Relaxed structures: Pnma PdSi(011) on Fm-3m NaI(100)

4 cells of PdSi(011) on 8 of NaI(100), with [1-11] along [011]; the film is strained by +3.6% and −0.2% in the plane and −1.6% along its normal. The learned potential PET-MAD placed the film on the substrate, for up to three pairs of terminations. DFT then relaxed up to 6 Å on each side of the interface, with the rest of the substrate held and the rest of the film rigid, and the same atoms of each slab alone.

The interface (48 I, 48 Na, 64 Pd and 64 Si atoms), relaxed in r2SCAN+rVV10:
224
Lattice="-9.0239 0 0 -4.512 -18.0479 0 0 0 43.2" pbc="T T F"
I -9.018 -13.537 7.204
I -4.506 -13.537 7.204
I -9.018 -9.025 7.204
I -4.506 -9.025 7.204
I -9.018 -4.513 7.204
I -4.506 -4.513 7.204
I -9.018 -0.001 7.204
I -4.506 -0.001 7.204
Na -11.272 -15.792 7.377
Na -6.761 -15.792 7.377
Na -11.272 -11.28 7.377
Na -6.761 -11.28 7.377
Na -6.761 -6.768 7.377
Na -2.249 -6.768 7.377
Na -6.761 -2.256 7.377
Na -2.249 -2.256 7.377
Na -13.524 -18.043 10.414
Na -9.012 -18.043 10.414
Na -9.012 -13.531 10.414
Na -4.5 -13.531 10.414
Na -9.012 -9.019 10.414
Na -4.5 -9.019 10.414
Na -9.012 -4.507 10.414
Na -4.5 -4.507 10.414
I -11.277 -15.791 10.48
I -6.765 -15.791 10.48
I -11.277 -11.279 10.48
I -6.765 -11.279 10.48
I -6.765 -6.767 10.48
I -2.253 -6.767 10.48
I -6.765 -2.255 10.48
I -2.253 -2.255 10.48
Na -11.28 -15.792 13.637
Na -6.768 -15.792 13.637
I -9.024 -13.536 13.637
I -4.512 -13.536 13.637
Na -11.28 -11.28 13.637
Na -6.768 -11.28 13.637
I -9.024 -9.024 13.637
I -4.512 -9.024 13.637
Na -6.768 -6.768 13.637
Na -2.256 -6.768 13.637
I -9.024 -4.512 13.637
I -4.512 -4.512 13.637
Na -6.768 -2.256 13.637
Na -2.256 -2.256 13.637
I -4.512 0 13.637
I 0 0 13.637
I -11.28 -15.792 16.827
I -6.768 -15.792 16.827
Na -9.024 -13.536 16.827
Na -4.512 -13.536 16.827
I -11.28 -11.28 16.827
I -6.768 -11.28 16.827
Na -9.024 -9.024 16.827
Na -4.512 -9.024 16.827
I -6.768 -6.768 16.827
I -2.256 -6.768 16.827
Na -9.024 -4.512 16.827
Na -4.512 -4.512 16.827
I -6.768 -2.256 16.827
I -2.256 -2.256 16.827
Na -4.512 0 16.827
Na 0 0 16.827
Na -2.239 -2.261 19.839
Na -11.267 -15.831 19.93
Na -11.306 -11.269 19.938
Na -6.737 -6.747 19.908
I -4.498 -4.531 19.931
I -13.521 -18.018 19.963
I -9.043 -18.026 20.022
Na -6.796 -15.827 19.989
Na -6.714 -11.312 19.953
Na -2.216 -6.744 19.975
I -8.971 -4.54 20.009
Na -6.751 -2.258 20.017
I -4.496 -13.553 20.126
I -9.051 -13.51 20.109
I -8.977 -9.076 20.051
I -4.495 -9.051 20.086
I -2.212 -2.29 22.809
I -6.603 -6.731 23.066
I -2.214 -6.728 23.083
Na -4.411 -4.443 23.088
Na -0.062 -0.13 23.129
I -11.408 -15.886 23.198
I -6.826 -15.875 23.151
I -11.255 -11.314 23.246
I -6.719 -11.266 23.245
Na -8.948 -8.944 23.19
I -6.721 -2.275 23.155
Na -9.026 -13.571 23.313
Na -4.552 -13.673 23.503
Na -4.411 -8.887 23.516
Na -9.032 -4.44 23.618
Na -4.427 -0.208 23.756
Si -6.069 -12.114 25.914
Si -2.747 -10.544 25.925
Si -9.414 -7.582 25.884
Si -6.169 -6.047 25.925
Si -3.763 -3.088 25.939
Si -0.498 -1.558 25.917
Si -11.647 -16.656 25.962
Si -8.375 -15.067 25.957
Pd -6.073 -14.458 26.634
Pd -9.475 -9.932 26.632
Pd -3.84 -5.464 26.6
Pd -7.19 -0.964 26.609
Pd -10.566 -14.487 26.697
Pd -4.947 -9.973 26.657
Pd -8.345 -5.452 26.695
Pd -2.671 -0.936 26.719
Pd -4.885 -17.241 26.826
Pd -8.313 -12.724 26.843
Pd -3.876 -12.659 26.799
Pd -2.675 -8.228 26.84
Pd -9.48 -17.179 26.87
Pd -7.256 -8.139 26.929
Pd -6.043 -3.727 26.864
Pd -1.607 -3.648 26.927
Si -7.148 -16.637 27.432
Si -3.872 -15.035 27.412
Si -10.575 -12.127 27.413
Si -7.262 -10.54 27.421
Si -4.917 -7.627 27.407
Si -1.627 -6.066 27.434
Si -8.293 -3.113 27.432
Si -4.993 -1.536 27.451
Si -10.511 -15.769 28.727
Si -7.244 -14.128 28.7
Si -4.892 -11.25 28.707
Si -10.644 -9.599 28.704
Si -8.323 -6.749 28.72
Si -5.008 -5.113 28.685
Si -2.654 -2.248 28.721
Si -8.374 -0.613 28.664
Pd -9.488 -13.592 29.39
Pd -4.936 -13.616 29.383
Pd -8.352 -9.119 29.407
Pd -3.867 -9.075 29.393
Pd -7.252 -4.569 29.406
Pd -2.712 -4.617 29.407
Pd -6.06 -0.103 29.401
Pd -1.586 -0.066 29.392
Pd -12.764 -16.277 29.629
Pd -8.262 -16.247 29.679
Pd -7.136 -11.752 29.661
Pd -11.658 -11.729 29.665
Pd -10.546 -7.239 29.714
Pd -6.05 -7.22 29.659
Pd -9.417 -2.71 29.684
Pd -4.883 -2.74 29.715
Si -5.974 -15.74 30.442
Si -11.742 -14.11 30.438
Si -6.109 -9.591 30.448
Si -3.764 -6.722 30.447
Si -7.128 -2.195 30.442
Si -9.376 -11.239 30.45
Si -9.494 -5.078 30.459
Si -3.838 -0.571 30.453
Si -11.583 -17.649 31.574
Si -9.28 -14.709 31.57
Si -5.943 -13.137 31.574
Si -3.64 -10.198 31.57
Si -9.327 -8.625 31.574
Si -7.024 -5.686 31.57
Si -3.687 -4.113 31.574
Si -1.384 -1.174 31.57
Pd -9.303 -17.084 32.33
Pd -4.808 -17.087 32.311
Pd -8.192 -12.575 32.311
Pd -3.663 -12.572 32.33
Pd -7.047 -8.06 32.33
Pd -2.552 -8.063 32.311
Pd -5.936 -3.551 32.311
Pd -1.407 -3.548 32.33
Pd -11.512 -15.269 32.599
Pd -7.036 -15.223 32.595
Pd -5.872 -10.757 32.599
Pd -10.42 -10.711 32.595
Pd -9.256 -6.245 32.599
Pd -4.78 -6.199 32.595
Pd -8.164 -1.687 32.595
Pd -3.616 -1.733 32.599
Si -7.053 -17.601 33.328
Si -4.728 -14.684 33.323
Si -10.437 -13.089 33.328
Si -8.112 -10.172 33.323
Si -4.797 -8.577 33.328
Si -2.472 -5.66 33.323
Si -8.181 -4.065 33.328
Si -5.856 -1.148 33.323
Si -10.43 -16.673 34.565
Si -8.078 -13.775 34.55
Si -4.79 -12.161 34.565
Si -2.438 -9.263 34.55
Si -8.174 -7.649 34.565
Si -5.822 -4.751 34.55
Si -2.534 -3.137 34.565
Si -0.182 -0.239 34.55
Pd -8.098 -16.189 35.095
Pd -12.701 -16.086 35.099
Pd -11.482 -11.677 35.095
Pd -7.061 -11.574 35.099
Pd -5.842 -7.165 35.095
Pd -10.445 -7.062 35.099
Pd -9.226 -2.653 35.095
Pd -4.805 -2.55 35.099
Pd -10.398 -14.327 35.37
Pd -5.877 -14.348 35.383
Pd -9.261 -9.836 35.383
Pd -4.758 -9.815 35.37
Pd -8.142 -5.303 35.37
Pd -3.621 -5.325 35.383
Pd -7.005 -0.813 35.383
Pd -2.502 -0.791 35.37
Si -5.894 -16.709 36.078
Si -3.602 -13.744 36.083
Si -9.278 -12.197 36.078
Si -6.986 -9.232 36.083
Si -3.638 -7.685 36.078
Si -1.346 -4.72 36.083
Si -7.022 -3.173 36.078
Si -4.73 -0.208 36.083

The strained slab of Pnma PdSi(011) alone (64 Pd and 64 Si atoms), relaxed in r2SCAN+rVV10:
128
Lattice="-9.0239 0 0 -4.512 -18.0479 0 0 0 24" pbc="T T F"
Si -11.657 -16.627 6.873
Si -8.313 -15.04 6.877
Si -6.017 -12.115 6.873
Si -2.673 -10.528 6.877
Si -9.4 -7.603 6.873
Si -6.056 -6.016 6.876
Si -3.761 -3.091 6.873
Si -0.417 -1.504 6.877
Pd -6.049 -14.459 7.649
Pd -9.433 -9.947 7.649
Pd -3.793 -5.435 7.649
Pd -7.177 -0.923 7.649
Pd -10.535 -14.483 7.654
Pd -4.895 -9.972 7.654
Pd -8.279 -5.46 7.654
Pd -2.639 -0.947 7.654
Pd -9.478 -17.154 7.873
Pd -4.878 -17.228 7.9
Pd -8.262 -12.716 7.9
Pd -3.838 -12.643 7.873
Pd -2.622 -8.204 7.9
Pd -7.222 -8.131 7.873
Pd -6.005 -3.692 7.901
Pd -1.581 -3.619 7.873
Si -7.151 -16.643 8.416
Si -3.83 -15.042 8.409
Si -10.535 -12.131 8.416
Si -7.214 -10.53 8.408
Si -4.895 -7.619 8.416
Si -1.574 -6.018 8.408
Si -8.279 -3.107 8.416
Si -4.958 -1.506 8.408
Si -10.533 -15.773 9.669
Si -7.251 -14.142 9.683
Si -4.893 -11.261 9.669
Si -10.635 -9.63 9.683
Si -8.277 -6.75 9.669
Si -4.995 -5.119 9.683
Si -2.637 -2.238 9.669
Si -8.379 -0.606 9.683
Pd -9.495 -13.597 10.39
Pd -4.943 -13.625 10.385
Pd -8.327 -9.113 10.385
Pd -3.855 -9.085 10.39
Pd -7.239 -4.573 10.39
Pd -2.687 -4.601 10.385
Pd -6.071 -0.089 10.385
Pd -1.599 -0.061 10.39
Pd -12.769 -16.262 10.668
Pd -8.276 -16.243 10.673
Pd -7.129 -11.75 10.668
Pd -11.66 -11.731 10.673
Pd -10.513 -7.238 10.668
Pd -6.02 -7.219 10.673
Pd -9.404 -2.707 10.673
Pd -4.873 -2.726 10.668
Si -5.987 -15.733 11.427
Si -11.735 -14.109 11.429
Si -9.371 -11.221 11.427
Si -6.095 -9.597 11.429
Si -3.731 -6.709 11.427
Si -9.479 -5.085 11.429
Si -7.115 -2.197 11.427
Si -3.839 -0.573 11.429
Si -11.582 -17.649 12.558
Si -9.279 -14.71 12.554
Si -5.942 -13.138 12.558
Si -3.639 -10.198 12.554
Si -9.326 -8.626 12.558
Si -7.023 -5.686 12.554
Si -3.686 -4.114 12.558
Si -1.383 -1.174 12.554
Pd -9.302 -17.085 13.314
Pd -4.807 -17.087 13.295
Pd -8.191 -12.575 13.295
Pd -3.662 -12.573 13.314
Pd -7.046 -8.061 13.314
Pd -2.551 -8.063 13.295
Pd -5.935 -3.551 13.295
Pd -1.406 -3.549 13.314
Pd -11.511 -15.27 13.583
Pd -7.035 -15.223 13.579
Pd -5.872 -10.758 13.583
Pd -10.419 -10.711 13.579
Pd -9.255 -6.246 13.583
Pd -4.779 -6.199 13.579
Pd -8.163 -1.687 13.579
Pd -3.616 -1.734 13.583
Si -7.052 -17.601 14.312
Si -4.727 -14.685 14.306
Si -10.436 -13.089 14.312
Si -8.111 -10.173 14.306
Si -4.796 -8.577 14.312
Si -2.471 -5.661 14.306
Si -8.18 -4.065 14.312
Si -5.855 -1.149 14.306
Si -10.429 -16.674 15.548
Si -8.077 -13.776 15.534
Si -4.789 -12.162 15.548
Si -2.437 -9.264 15.534
Si -8.173 -7.649 15.548
Si -5.821 -4.752 15.534
Si -2.533 -3.138 15.548
Si -0.181 -0.24 15.534
Pd -8.097 -16.189 16.078
Pd -12.7 -16.087 16.082
Pd -11.481 -11.677 16.078
Pd -7.06 -11.575 16.082
Pd -5.841 -7.165 16.078
Pd -10.444 -7.063 16.082
Pd -9.225 -2.653 16.078
Pd -4.804 -2.551 16.082
Pd -10.397 -14.328 16.354
Pd -5.876 -14.349 16.367
Pd -9.26 -9.837 16.367
Pd -4.757 -9.816 16.354
Pd -8.141 -5.304 16.354
Pd -3.62 -5.325 16.367
Pd -7.004 -0.813 16.367
Pd -2.501 -0.792 16.354
Si -5.893 -16.71 17.062
Si -3.601 -13.745 17.067
Si -9.277 -12.198 17.062
Si -6.985 -9.233 17.067
Si -3.637 -7.686 17.062
Si -1.345 -4.721 17.067
Si -7.021 -3.174 17.062
Si -4.729 -0.209 17.067
